Relaxed point defects in Bi4O7 (P-1)

Each is one defect in a periodic cell, named by the atoms that it adds and removes. Nearby atoms may have rearranged, and its site needn't be the most stable one. Unless it was free, the lattice is the bulk crystal's, which may come from another functional.

Bi in place of one O atom (Bi25O41, charge +7), loosely relaxed in r2SCAN:
66
Lattice="5.3261 -4.4527 7.4554 6.6058 -2.3456 -7.4506 8.3731 6.8323 -0.0056" pbc="T T T"
O 10.339 0.399 -6.188
Bi 12.313 1.157 -5.959
O 6.074 -1.067 -5.764
O 11.215 2.709 -4.816
Bi 9.162 1.927 -4.49
O 6.511 0.882 -4.088
O 13.104 0.82 -3.916
O 8.859 -0.948 -3.846
O 14.981 3.538 -3.76
Bi 6.729 -1.185 -3.692
O 4.724 -1.456 -3.159
O 11.351 -1.456 -3.137
Bi 10.963 -4.022 -2.95
Bi 12.695 2.786 -2.811
O 17.163 1.894 -2.559
O 10.408 1.373 -2.285
Bi 3.218 -0.607 -1.753
Bi 9.932 -0.636 -1.761
Bi 16.403 -0.375 -1.843
O 7.468 -1.16 -1.678
O 14.137 -1.137 -1.647
O 6.52 1.723 -1.072
O 11.425 3.911 -1.132
O 11.839 -4.51 -1.017
O 9.729 -2.592 -1.025
O 13.378 1.884 -0.915
Bi 7.753 -3.517 -0.76
Bi 9.612 2.75 -0.823
Bi 14.651 -3.44 -0.687
O 18.487 -0.446 -0.157
Bi 12.002 -6.316 -0.122
O 11.425 -0.53 -0.126
O 4.673 -0.606 -0.037
Bi 6.729 -0.028 -0.012
Bi 13.498 0.023 0.041
O 8.933 0.437 0.021
O 15.575 0.522 0.207
O 2.081 0.672 0.226
O 7.059 -1.914 0.883
O 13.793 -1.879 0.945
Bi 12.553 3.626 0.861
O 8.977 -4.176 0.958
Bi 10.917 -3.128 0.997
O 10.629 2.561 1.085
O 6.181 1.129 1.74
Bi 3.588 0.516 1.839
Bi 17.12 0.576 1.806
O 12.872 1.087 1.76
Bi 10.362 0.463 1.862
O 2.949 -1.739 2.144
O 9.737 -1.825 2.42
Bi 7.689 -2.673 2.895
Bi 9.569 4.206 2.987
O 15.769 1.54 3.292
O 5.182 -3.448 3.39
O 8.885 1.372 3.418
Bi 13.743 1.328 3.65
Bi 6.828 1.094 3.787
O 6.733 -0.975 3.963
O 13.85 -0.725 4.193
O 11.725 1.116 4.421
Bi 10.808 -2.082 4.5
O 8.936 -2.828 5.101
O 14.213 1.397 5.859
Bi 12.311 0.029 6.169
O 10.015 -0.113 6.485

Bi in place of one O atom (Bi25O41, charge -1), loosely relaxed in r2SCAN:
66
Lattice="5.3261 -4.4527 7.4554 6.6058 -2.3456 -7.4506 8.3731 6.8323 -0.0056" pbc="T T T"
O 10.415 0.445 -6.239
O 6.102 -1.173 -5.87
Bi 12.377 1.22 -5.875
O 11.177 2.728 -4.782
Bi 9.145 1.907 -4.411
O 8.741 -1.054 -4.192
O 6.586 0.86 -4.092
Bi 6.71 -1.245 -3.795
O 13.175 0.928 -3.839
O 15.017 3.511 -3.701
O 4.658 -1.231 -3.301
O 11.438 -1.377 -3.168
Bi 10.947 -4.008 -2.933
Bi 12.527 2.74 -2.662
O 17.371 1.87 -2.469
O 10.675 1.682 -2.192
Bi 16.511 -0.229 -1.927
O 7.362 -1.307 -1.792
Bi 3.242 -0.558 -1.774
Bi 9.967 -0.534 -1.784
O 14.068 -1.155 -1.627
O 6.584 1.967 -1.206
O 11.879 -4.551 -1.062
O 11.347 4.089 -1.062
O 9.728 -2.593 -0.973
Bi 7.771 -3.546 -0.912
O 13.401 1.86 -0.869
Bi 14.68 -3.634 -0.726
Bi 9.552 2.841 -0.696
O 18.19 -0.347 -0.438
O 4.612 -0.67 -0.169
O 11.5 -0.578 -0.09
Bi 6.787 0.052 -0.047
Bi 13.537 -0.013 0.103
O 9.067 0.71 0.15
O 2.252 0.942 0.14
O 15.591 0.453 0.21
Bi 10.928 -3.205 0.799
O 6.857 -2.305 0.818
O 8.528 4.846 0.812
O 9.003 -4.253 0.903
Bi 12.64 3.786 0.937
O 13.778 -1.89 1.074
O 10.702 2.621 1.153
Bi 17.188 0.53 1.742
Bi 3.608 0.57 1.792
O 12.962 1.1 1.812
O 6.143 1.38 1.796
Bi 10.409 0.488 1.871
O 2.9 -1.652 2.083
O 9.685 -1.859 2.195
Bi 7.664 -2.783 2.719
Bi 9.424 4.231 2.677
O 15.778 1.544 2.999
O 5.126 -3.259 3.187
O 8.823 1.396 3.232
O 6.892 -0.964 3.84
Bi 6.845 1.11 3.791
Bi 13.77 1.377 3.751
O 13.762 -0.86 4.156
Bi 10.842 -2.036 4.347
O 11.485 0.995 4.372
O 9.07 -2.806 5.249
Bi 12.136 -0.007 6.224
O 9.975 -0.159 6.37
Bi 5.505 -4.236 7.283

Bi in place of one O atom (Bi25O41, charge -3), loosely relaxed in r2SCAN:
66
Lattice="5.3261 -4.4527 7.4554 6.6058 -2.3456 -7.4506 8.3731 6.8323 -0.0056" pbc="T T T"
Bi 6.7 -2.429 -7.207
O 10.53 0.323 -6.42
O 11.098 2.818 -4.998
Bi 9.262 1.848 -4.608
O 15.153 3.525 -4.427
O 13.467 0.944 -3.969
Bi 6.532 -0.77 -3.817
Bi 8.602 -2.948 -3.343
O 11.448 -1.357 -3.157
O 4.604 -1.14 -3.225
Bi 12.566 2.669 -2.819
O 16.695 2.058 -2.362
O 10.808 1.59 -2.234
O 7.144 -1.969 -1.795
O 14.267 -1.086 -1.831
Bi 3.07 -0.494 -1.785
Bi 10.02 -0.439 -1.688
Bi 16.716 -0.422 -1.654
O 11.362 4.194 -1.116
O 11.896 -4.928 -0.971
Bi 9.305 3.189 -1.014
O 9.608 -2.727 -0.925
O 13.474 2.203 -0.92
O 6.686 2.481 -0.948
Bi 14.562 -3.703 -0.727
Bi 7.508 -3.729 -0.434
O 11.386 -0.673 -0.146
O 18.231 -0.664 -0.074
Bi 6.813 -0.126 -0.143
O 4.548 -0.605 -0.05
Bi 13.613 0.01 0.049
O 8.962 0.593 0.093
O 2.249 0.859 0.138
O 15.816 0.592 0.237
Bi 5.914 3.824 0.722
O 8.343 4.203 0.719
Bi 12.458 3.642 0.829
Bi 10.859 -3.083 0.874
O 10.552 2.614 0.867
O 13.743 -2.136 0.985
O 6.936 -1.92 1.107
O 8.927 -4.08 1.351
O 11.209 -5.279 1.616
Bi 3.827 0.577 1.588
Bi 10.411 0.472 1.72
O 6.136 0.975 1.694
O 12.979 1.428 1.767
Bi 17.209 0.525 1.924
O 9.695 -1.646 2.228
O 2.794 -1.858 2.283
Bi 9.197 3.721 2.605
Bi 7.897 -2.7 2.911
O 8.792 1.21 3.036
O 15.688 1.409 3.281
O 5.435 -3.444 3.514
O 11.831 -3.108 3.538
Bi 6.835 1.167 3.721
Bi 13.656 1.254 3.743
O 13.717 -0.89 3.851
O 6.805 -0.989 4.091
O 11.664 1.279 4.28
Bi 4.823 -1.786 4.64
Bi 11.02 -1.479 4.661
O 9.216 -2.589 5.256
O 14.319 1.122 5.75
O 9.838 -0.128 6.523

Bi in place of one O atom (Bi25O41, charge +2, atomic moments summing to 0.9 μB), loosely relaxed in r2SCAN:
66
Lattice="5.3261 -4.4527 7.4554 6.6058 -2.3456 -7.4506 8.3731 6.8323 -0.0056" pbc="T T T"
O 10.375 0.412 -6.175
O 6.111 -1.17 -5.901
Bi 12.335 1.15 -5.924
O 11.216 2.729 -4.879
Bi 9.191 1.916 -4.484
O 8.768 -1.074 -4.153
O 6.604 0.867 -4.136
O 13.067 0.821 -3.899
Bi 6.729 -1.225 -3.819
O 15.102 3.533 -3.617
O 4.694 -1.269 -3.336
O 11.426 -1.499 -3.225
Bi 10.898 -4.01 -2.864
Bi 12.53 2.704 -2.707
O 17.27 1.921 -2.335
O 10.647 1.699 -2.243
Bi 16.44 -0.205 -1.876
O 7.384 -1.156 -1.756
Bi 3.304 -0.56 -1.818
Bi 9.962 -0.554 -1.835
O 14.053 -1.166 -1.635
O 6.55 1.792 -1.129
O 11.904 -4.471 -0.994
O 9.754 -2.612 -1.03
O 11.394 4.079 -1.043
Bi 7.8 -3.53 -0.917
O 13.363 1.846 -0.898
Bi 14.621 -3.616 -0.803
Bi 9.561 2.899 -0.79
O 18.161 -0.35 -0.394
O 4.758 -0.593 -0.214
O 11.443 -0.543 -0.086
Bi 6.792 0.028 -0.071
Bi 13.489 -0.022 0.067
O 2.261 0.896 0.096
O 15.546 0.497 0.209
O 8.867 0.593 0.172
Bi 10.95 -3.233 0.808
O 8.571 4.942 0.769
O 8.965 -4.193 0.917
O 7.04 -1.821 0.902
Bi 12.575 3.645 0.946
O 13.754 -1.891 1.032
O 10.66 2.567 1.077
Bi 17.17 0.568 1.743
O 6.209 1.14 1.706
Bi 3.595 0.526 1.776
O 12.925 1.133 1.76
Bi 10.326 0.463 1.853
O 2.931 -1.738 2.114
O 9.744 -1.853 2.376
Bi 9.388 4.269 2.643
Bi 7.71 -2.67 2.798
O 15.797 1.558 3.159
O 5.108 -3.35 3.286
O 8.818 1.376 3.27
Bi 13.74 1.35 3.666
Bi 6.842 1.045 3.782
O 6.984 -1.014 4.078
O 13.865 -0.792 4.167
Bi 10.892 -2.058 4.361
O 11.577 1.085 4.394
O 9.041 -2.808 5.101
Bi 12.095 0.068 6.26
O 9.952 -0.153 6.372
Bi 5.528 -4.216 7.241

Bi in place of one O atom (Bi25O41, charge +4, atomic moments summing to 0.9 μB), loosely relaxed in r2SCAN:
66
Lattice="5.3261 -4.4527 7.4554 6.6058 -2.3456 -7.4506 8.3731 6.8323 -0.0056" pbc="T T T"
O 10.414 0.483 -6.297
Bi 10.072 -1.629 -5.547
O 11.666 2.77 -5.324
Bi 9.661 2.432 -4.728
O 8.526 -0.623 -4.179
O 13.422 0.931 -4.016
Bi 6.557 -1.164 -3.773
O 6.213 1.052 -3.795
O 6.946 -3.187 -3.465
O 4.558 -1.405 -3.342
O 11.488 -1.411 -3.272
Bi 10.99 -4.092 -2.92
Bi 12.625 2.667 -2.873
O 10.654 1.908 -2.461
Bi 7.84 1.47 -2.429
O 17.277 1.819 -2.37
Bi 10.175 -0.489 -1.879
O 14.225 -1.006 -1.742
O 7.23 -0.854 -1.737
Bi 3.242 -0.412 -1.726
Bi 16.682 -0.447 -1.705
O 9.781 -2.55 -1.082
Bi 7.83 -3.577 -1.016
O 6.225 1.785 -1.05
O 11.716 -4.757 -0.931
O 13.452 2.038 -0.948
O 11.468 4.318 -0.926
Bi 14.463 -3.502 -0.665
Bi 9.499 3.651 -0.675
O 11.543 -0.47 -0.219
O 18.34 -0.424 -0.161
Bi 11.997 -6.632 -0.053
Bi 13.573 0.162 -0.056
O 15.72 0.571 -0.053
O 4.582 -0.486 0.012
Bi 6.615 -0.056 0.135
O 8.629 0.672 0.118
O 2.086 0.79 0.139
Bi 10.814 -3.11 0.829
Bi 5.859 3.54 0.792
O 8.91 -4.095 0.892
O 6.813 -1.967 0.922
O 13.898 -1.666 0.876
O 8.854 5.135 0.909
Bi 12.588 3.705 0.953
O 10.531 2.786 1.072
Bi 10.221 0.602 1.588
O 12.896 1.259 1.624
O 11.285 -5.572 1.656
Bi 17.24 0.604 1.7
O 6.112 1.226 1.703
O 9.589 -1.704 2.237
O 3.107 -1.74 2.42
Bi 7.62 -2.65 2.818
Bi 9.515 4.26 2.915
O 15.259 0.214 3.066
O 8.982 1.157 3.341
O 5.315 -3.509 3.48
Bi 13.504 1.129 3.738
Bi 6.922 1.197 3.696
O 6.762 -0.925 3.777
O 12.867 -0.903 4.35
Bi 10.439 -1.496 4.402
O 8.719 -2.528 5.153
O 14.488 1.368 5.746
O 9.877 -0.23 6.511

O in place of one Bi atom (Bi23O43, charge +1), loosely relaxed in r2SCAN:
66
Lattice="5.3261 -4.4527 7.4554 6.6058 -2.3456 -7.4506 8.3731 6.8323 -0.0056" pbc="T T T"
O 10.465 0.32 -6.479
O 5.9 -1.352 -5.771
O 11.859 2.978 -5.185
O 8.61 -1.126 -4.177
O 13.164 0.882 -4.068
O 6.127 0.781 -4.011
Bi 6.598 -1.236 -3.749
Bi 13.453 -1.185 -3.696
O 4.493 -1.573 -3.528
O 11.421 -1.421 -3.258
O 15.163 3.503 -3.347
Bi 12.493 2.62 -2.888
Bi 10.895 -4.124 -2.791
O 17.26 1.862 -2.417
O 10.646 1.73 -2.079
Bi 3.157 -0.581 -1.816
Bi 9.985 -0.482 -1.849
Bi 16.704 -0.535 -1.803
O 7.24 -1.218 -1.691
O 14.115 -1.132 -1.632
Bi 7.74 -3.548 -1.068
O 13.596 1.923 -1.065
O 9.744 -2.657 -0.961
O 6.531 1.813 -0.988
O 11.334 4.215 -0.977
O 11.724 -4.907 -0.941
Bi 9.468 3.079 -0.838
O 4.698 -0.615 -0.162
O 11.484 -0.512 -0.192
O 18.208 -0.311 -0.139
Bi 6.747 -0.032 0.014
Bi 13.515 0.132 -0.024
O 2.076 0.563 0.076
O 8.802 0.581 0.157
O 15.637 0.346 0.272
Bi 5.821 3.54 0.933
Bi 12.516 3.772 0.898
O 8.628 4.987 0.924
Bi 10.867 -3.217 0.982
O 6.961 -1.895 0.984
O 10.538 2.678 1.022
O 8.962 -4.288 1.112
O 13.439 -1.613 1.39
O 12.936 1.337 1.632
O 6.193 1.117 1.702
Bi 10.322 0.524 1.794
Bi 17.174 0.53 1.763
Bi 3.524 0.624 1.811
O 3.019 -1.776 2.321
O 9.739 -1.763 2.288
O 14.286 -1.5 2.507
Bi 9.438 4.218 2.83
Bi 7.773 -2.606 2.864
O 15.707 1.232 3.207
O 8.881 1.385 3.316
O 5.212 -3.444 3.465
O 13.58 -0.948 3.587
Bi 13.614 1.304 3.649
O 7.027 -0.926 4.039
O 11.634 0.996 4.228
Bi 11.035 -1.876 4.608
O 9.055 -2.635 5.181
O 14.331 1.264 5.671
O 9.989 -0.289 6.399
Bi 8.043 -1.289 6.572
Bi 13.715 2.372 7.395

O in place of one Bi atom (Bi23O43, charge +3), loosely relaxed in r2SCAN:
66
Lattice="5.3261 -4.4527 7.4554 6.6058 -2.3456 -7.4506 8.3731 6.8323 -0.0056" pbc="T T T"
O 10.465 0.288 -6.497
O 6.641 -1.072 -5.799
O 11.678 2.918 -5.219
O 13.191 0.884 -4.082
O 4.596 -1.772 -3.859
Bi 6.669 -1.207 -3.7
Bi 13.47 -1.177 -3.679
O 8.744 -0.718 -3.532
O 7.055 -3.265 -3.396
O 11.388 -1.314 -3.217
Bi 12.35 2.531 -2.943
Bi 10.872 -4.133 -2.818
O 17.281 1.795 -2.418
O 10.5 1.573 -2.125
Bi 10.018 -0.496 -1.809
Bi 16.73 -0.518 -1.801
Bi 3.189 -0.576 -1.745
O 6.641 -1.398 -1.608
O 14.173 -1.11 -1.645
Bi 7.676 -3.551 -1.163
O 9.605 -2.494 -1.185
O 13.577 1.921 -1.174
O 11.708 -4.9 -0.965
O 11.328 4.164 -1.02
O 6.504 1.74 -0.946
Bi 9.419 3.2 -0.807
O 11.475 -0.478 -0.231
Bi 13.523 0.168 -0.072
O 8.83 0.321 -0.087
O 2.161 0.523 -0.068
O 18.259 -0.285 0.02
Bi 6.681 -0.085 0.047
O 4.567 -0.55 0.099
O 15.627 0.441 0.229
O 8.7 4.972 0.844
Bi 5.779 3.586 0.927
Bi 12.527 3.752 0.937
O 6.968 -1.92 1.009
O 10.477 2.684 1.022
O 9.104 -4.329 1.203
Bi 11.006 -3.327 1.215
O 13.458 -1.603 1.32
O 12.883 1.309 1.601
Bi 10.362 0.508 1.797
Bi 17.077 0.503 1.787
Bi 3.572 0.661 1.806
O 6.089 1.01 1.774
O 3.029 -1.795 2.321
O 9.789 -1.743 2.406
O 14.276 -1.455 2.448
Bi 9.466 4.167 2.802
Bi 7.812 -2.608 2.886
O 15.679 1.256 3.205
O 8.886 1.419 3.272
O 11.374 -3.675 3.448
O 5.126 -3.462 3.409
O 13.525 -0.941 3.516
Bi 13.592 1.297 3.625
O 7.044 -0.906 4.069
O 11.589 0.949 4.162
Bi 11.008 -1.85 4.669
O 9.036 -2.639 5.2
O 14.361 1.282 5.642
O 9.993 -0.289 6.42
Bi 8.015 -1.282 6.562
Bi 5.399 -4.42 7.386

O in place of one Bi atom (Bi23O43, charge -1), loosely relaxed in r2SCAN:
66
Lattice="5.3261 -4.4527 7.4554 6.6058 -2.3456 -7.4506 8.3731 6.8323 -0.0056" pbc="T T T"
Bi 6.608 -2.326 -7.425
O 10.472 0.103 -6.687
O 6.014 -1.199 -5.738
O 10.96 2.72 -5.597
O 8.706 -1.108 -4.076
O 6.309 0.84 -4.01
O 13.204 0.928 -3.95
Bi 6.67 -1.204 -3.687
Bi 13.451 -1.155 -3.7
O 15.201 3.53 -3.367
O 4.658 -1.475 -3.213
O 11.447 -1.431 -3.233
Bi 10.912 -4.208 -2.804
Bi 12.408 2.633 -2.818
O 17.306 1.821 -2.311
O 10.559 1.756 -2.125
Bi 3.211 -0.563 -1.792
Bi 9.975 -0.518 -1.828
Bi 16.742 -0.503 -1.828
O 7.361 -1.122 -1.66
O 14.138 -1.11 -1.67
O 9.792 -2.654 -0.978
O 13.364 2.002 -0.999
Bi 9.345 3.198 -1.017
O 11.344 4.173 -1.01
O 11.734 -4.886 -0.914
Bi 7.826 -3.615 -0.915
O 6.493 1.879 -0.931
O 11.561 -0.531 -0.165
O 18.26 -0.421 -0.212
O 4.719 -0.6 -0.12
Bi 6.761 -0.033 0.034
Bi 13.576 0.127 -0.027
O 15.61 0.749 0.134
O 2.043 0.546 0.199
O 8.793 0.546 0.164
Bi 5.726 3.425 0.756
Bi 12.446 3.654 0.947
Bi 10.912 -3.231 0.978
O 6.982 -1.884 1.013
O 14.112 -1.828 0.961
O 8.518 5.018 1.039
O 8.971 -4.178 1.052
O 10.53 2.683 1.094
O 12.961 1.135 1.723
O 6.203 1.167 1.697
Bi 3.522 0.536 1.836
Bi 10.335 0.58 1.802
Bi 17.108 0.553 1.779
O 14.858 -1.794 2.148
O 2.982 -1.788 2.33
O 9.77 -1.776 2.301
Bi 9.379 4.215 2.841
Bi 7.845 -2.615 2.875
O 15.638 1.181 3.336
O 8.859 1.404 3.278
O 13.479 3.244 3.513
Bi 13.597 1.127 3.791
O 7.051 -0.913 3.99
O 11.512 1.102 4.073
O 13.501 -0.872 4.438
Bi 11.172 -1.811 4.55
O 9.082 -2.664 5.106
O 14.344 1.318 5.803
O 9.993 -0.319 6.332
Bi 8.03 -1.321 6.469

O in place of one Bi atom (Bi23O43, charge -3), loosely relaxed in r2SCAN:
66
Lattice="5.3261 -4.4527 7.4554 6.6058 -2.3456 -7.4506 8.3731 6.8323 -0.0056" pbc="T T T"
O 10.575 0.226 -6.542
O 6.044 -1.252 -5.788
O 11.615 2.703 -5.281
O 8.697 -1.099 -4.139
O 6.254 0.776 -4.008
O 13.215 0.815 -4.018
Bi 6.668 -1.254 -3.733
O 15.2 3.493 -3.485
O 4.652 -1.582 -3.276
O 11.455 -1.488 -3.228
Bi 12.388 2.598 -2.965
Bi 10.949 -4.205 -2.849
O 17.312 1.812 -2.394
O 8.108 3.837 -2.396
O 10.551 1.714 -2.203
Bi 16.755 -0.557 -1.854
Bi 9.96 -0.52 -1.869
Bi 3.2 -0.657 -1.839
O 7.315 -1.28 -1.671
O 14.161 -1.187 -1.661
O 13.5 1.945 -1.152
O 11.229 4.168 -1.051
O 9.788 -2.643 -1.008
O 6.672 1.689 -1.036
O 11.666 -4.775 -0.854
Bi 7.84 -3.628 -0.94
Bi 9.395 3.012 -0.838
O 18.345 -0.474 -0.295
O 11.506 -0.43 -0.253
O 4.718 -0.573 -0.138
Bi 13.558 0.155 -0.089
Bi 6.778 -0.119 0.028
O 15.674 0.516 0.068
O 2.115 0.675 0.136
O 8.826 0.354 0.208
Bi 10.905 -3.248 0.935
Bi 5.87 3.582 0.915
O 8.738 5.025 0.852
O 8.964 -4.138 1.023
O 6.95 -2.002 1.014
Bi 12.587 3.616 1.088
O 10.645 2.67 1.249
O 13.663 -1.392 1.461
O 13.17 1.452 1.549
Bi 17.122 0.417 1.73
O 6.219 1.017 1.718
Bi 10.427 0.461 1.828
Bi 3.582 0.571 1.804
O 9.736 -1.772 2.32
O 3.017 -1.723 2.367
O 12.818 -0.921 2.494
Bi 9.474 4.203 2.783
Bi 7.881 -2.68 2.874
O 15.626 0.958 3.292
O 8.883 1.269 3.274
O 13.359 3.268 3.312
Bi 13.579 1.026 3.689
Bi 6.872 1.091 3.749
O 6.989 -1.022 3.993
O 11.504 1.06 3.973
Bi 11.294 -1.853 4.603
O 9.156 -2.636 5.155
O 14.43 1.948 5.478
O 10.059 -0.295 6.427
Bi 8.142 -1.401 6.562
Bi 5.392 -4.388 7.377

O in place of one Bi atom (Bi23O43, charge -5), loosely relaxed in r2SCAN:
66
Lattice="5.3261 -4.4527 7.4554 6.6058 -2.3456 -7.4506 8.3731 6.8323 -0.0056" pbc="T T T"
Bi 12.398 1.463 -6.562
O 10.552 0.254 -6.446
O 6.09 -1.16 -5.82
O 11.536 2.831 -5.204
O 8.7 -1.057 -4.167
O 6.114 0.814 -3.995
O 13.26 0.903 -4.009
Bi 6.666 -1.21 -3.772
Bi 13.48 -1.171 -3.682
O 15.218 3.522 -3.534
O 4.664 -1.559 -3.202
O 11.444 -1.36 -3.227
Bi 12.43 2.625 -2.915
Bi 11.018 -4.021 -2.704
O 10.528 1.834 -2.229
O 17.508 1.768 -2.14
O 9.07 5.173 -1.856
Bi 3.205 -0.573 -1.843
Bi 9.941 -0.459 -1.82
Bi 16.711 -0.542 -1.766
O 7.34 -1.11 -1.723
O 14.131 -1.04 -1.694
O 9.78 -2.602 -1.082
O 6.625 1.783 -1.037
O 11.334 4.199 -0.992
Bi 7.902 -3.748 -0.863
O 13.293 2.019 -0.922
Bi 9.381 3.158 -0.857
O 11.934 -4.306 -0.788
Bi 14.573 -3.779 -0.705
O 4.713 -0.553 -0.228
O 11.399 -0.494 -0.154
O 18.151 -0.724 -0.13
Bi 6.764 -0.03 -0.005
O 15.841 0.805 -0.025
Bi 13.581 0.117 0.127
O 2.233 0.678 0.065
O 8.816 0.459 0.213
Bi 12.544 3.673 0.77
Bi 11.031 -3.15 0.926
O 8.707 4.944 0.919
O 8.978 -4.001 1.049
O 6.926 -1.885 1.008
O 10.527 2.695 0.979
O 13.488 -2.308 1.187
Bi 17.212 0.539 1.696
O 6.181 1.003 1.736
Bi 10.369 0.531 1.787
Bi 3.608 0.589 1.809
O 12.807 1.676 1.807
O 3.066 -1.843 2.328
O 13.959 -2.064 2.518
O 9.687 -1.585 2.529
Bi 9.473 4.21 2.756
Bi 7.825 -2.582 2.873
O 15.582 1.218 3.035
O 13.137 -1.071 3.136
O 8.858 1.387 3.182
Bi 13.611 1.19 3.695
O 6.945 -0.94 4.006
O 5.399 -3.631 4.297
O 11.64 0.811 4.304
Bi 11.007 -1.854 4.605
O 9.048 -2.699 5.187
O 9.886 -0.291 6.475
Bi 5.355 -4.417 7.219

O in place of one Bi atom (Bi23O43, charge -7), loosely relaxed in r2SCAN:
66
Lattice="5.3261 -4.4527 7.4554 6.6058 -2.3456 -7.4506 8.3731 6.8323 -0.0056" pbc="T T T"
O 7.327 -2.164 -7.023
O 10.337 0.171 -6.505
O 11.002 2.854 -5.246
Bi 9.233 1.745 -4.682
O 8.709 -1.029 -4.285
O 14.9 3.525 -3.975
O 13.425 0.936 -3.876
Bi 6.694 -1.203 -3.788
O 6.8 0.904 -3.462
O 11.415 -1.321 -3.257
O 4.643 -1.331 -3.17
Bi 12.461 2.642 -2.839
Bi 10.958 -4.073 -2.735
O 10.616 1.622 -2.479
O 17.538 1.755 -2.036
Bi 3.099 -0.575 -1.87
O 7.34 -1.554 -1.824
Bi 9.918 -0.465 -1.779
O 14.077 -1.203 -1.697
Bi 16.758 -0.467 -1.722
O 9.012 5.317 -1.687
O 11.375 4.111 -1.15
O 9.734 -2.619 -0.979
O 13.286 1.981 -0.957
O 6.746 2.569 -0.951
O 11.988 -4.079 -0.898
Bi 14.406 -3.561 -0.894
Bi 9.18 3.227 -0.869
Bi 7.836 -3.672 -0.751
O 11.387 -0.536 -0.187
Bi 6.693 -0.018 -0.178
O 4.426 -0.618 -0.086
O 18.031 -0.827 -0.019
O 1.908 0.644 0.13
Bi 13.573 0.092 0.154
O 8.865 0.572 0.154
O 15.776 0.799 0.158
Bi 5.831 3.853 0.691
Bi 11.06 -3.121 0.808
O 13.603 -2.414 0.827
Bi 12.43 3.748 0.774
O 6.979 -1.948 0.884
O 10.553 2.678 0.947
O 8.264 4.127 0.892
O 8.976 -4.061 1.097
O 11.344 -5.271 1.714
Bi 10.332 0.521 1.733
Bi 17.256 0.529 1.731
O 6.144 0.988 1.761
Bi 3.753 0.54 1.867
O 13.024 1.614 1.853
O 2.816 -1.787 2.129
O 9.614 -1.562 2.374
Bi 9.299 4.068 2.722
Bi 7.813 -2.616 2.806
O 8.858 1.418 3.136
O 15.731 1.316 3.355
O 13.502 -0.901 3.481
Bi 6.865 1.184 3.731
Bi 13.655 1.219 3.824
O 6.947 -0.927 3.944
O 5.395 -3.499 4.041
O 11.625 1.038 4.329
Bi 11.044 -1.727 4.605
O 9.217 -2.885 5.064
O 9.837 -0.301 6.321

O in place of one Bi atom (Bi23O43, charge -2, atomic moments summing to 0.9 μB), loosely relaxed in r2SCAN:
66
Lattice="5.3261 -4.4527 7.4554 6.6058 -2.3456 -7.4506 8.3731 6.8323 -0.0056" pbc="T T T"
Bi 6.606 -2.32 -7.422
O 10.486 0.091 -6.692
O 6.001 -1.215 -5.734
O 10.997 2.686 -5.574
O 8.677 -1.129 -4.113
O 6.308 0.846 -4.007
O 13.248 0.923 -3.888
Bi 6.655 -1.202 -3.69
Bi 13.455 -1.175 -3.688
O 15.152 3.519 -3.39
O 4.654 -1.472 -3.183
O 11.443 -1.405 -3.216
Bi 10.905 -4.189 -2.8
Bi 12.432 2.677 -2.828
O 17.296 1.8 -2.329
O 10.615 1.743 -2.056
Bi 3.195 -0.54 -1.795
Bi 9.961 -0.522 -1.787
Bi 16.727 -0.506 -1.822
O 14.169 -1.266 -1.698
O 7.342 -1.109 -1.669
O 9.77 -2.686 -0.995
O 13.41 2.149 -1.006
Bi 9.36 3.195 -1.015
O 11.33 4.207 -1.022
O 11.725 -4.876 -0.905
Bi 7.795 -3.704 -0.881
O 6.489 1.872 -0.935
O 18.262 -0.427 -0.217
O 4.704 -0.585 -0.125
O 11.423 -0.639 -0.104
Bi 6.75 -0.045 0.033
Bi 13.557 0.147 -0.039
O 15.703 0.851 0.093
O 2.047 0.518 0.208
O 8.773 0.551 0.175
Bi 5.747 3.405 0.756
Bi 10.909 -3.131 0.922
Bi 12.455 3.643 0.931
O 6.967 -1.906 0.996
O 14.177 -1.912 0.983
O 10.523 2.69 1.047
O 8.52 5.01 1.023
O 8.994 -4.141 1.078
Bi 17.125 0.578 1.747
O 6.202 1.158 1.702
Bi 3.52 0.526 1.844
Bi 10.339 0.579 1.794
O 12.927 1.241 1.756
O 14.911 -1.937 2.162
O 2.974 -1.791 2.347
O 9.755 -1.741 2.291
Bi 9.369 4.215 2.841
Bi 7.837 -2.625 2.868
O 15.635 1.192 3.312
O 8.851 1.409 3.252
O 5.139 -3.559 3.568
Bi 13.594 1.15 3.785
O 6.979 -0.945 3.927
O 11.514 1.093 4.118
O 13.531 -0.861 4.406
Bi 11.178 -1.808 4.546
O 9.089 -2.627 5.074
O 14.344 1.34 5.798
O 10.015 -0.326 6.352
Bi 8.034 -1.285 6.47
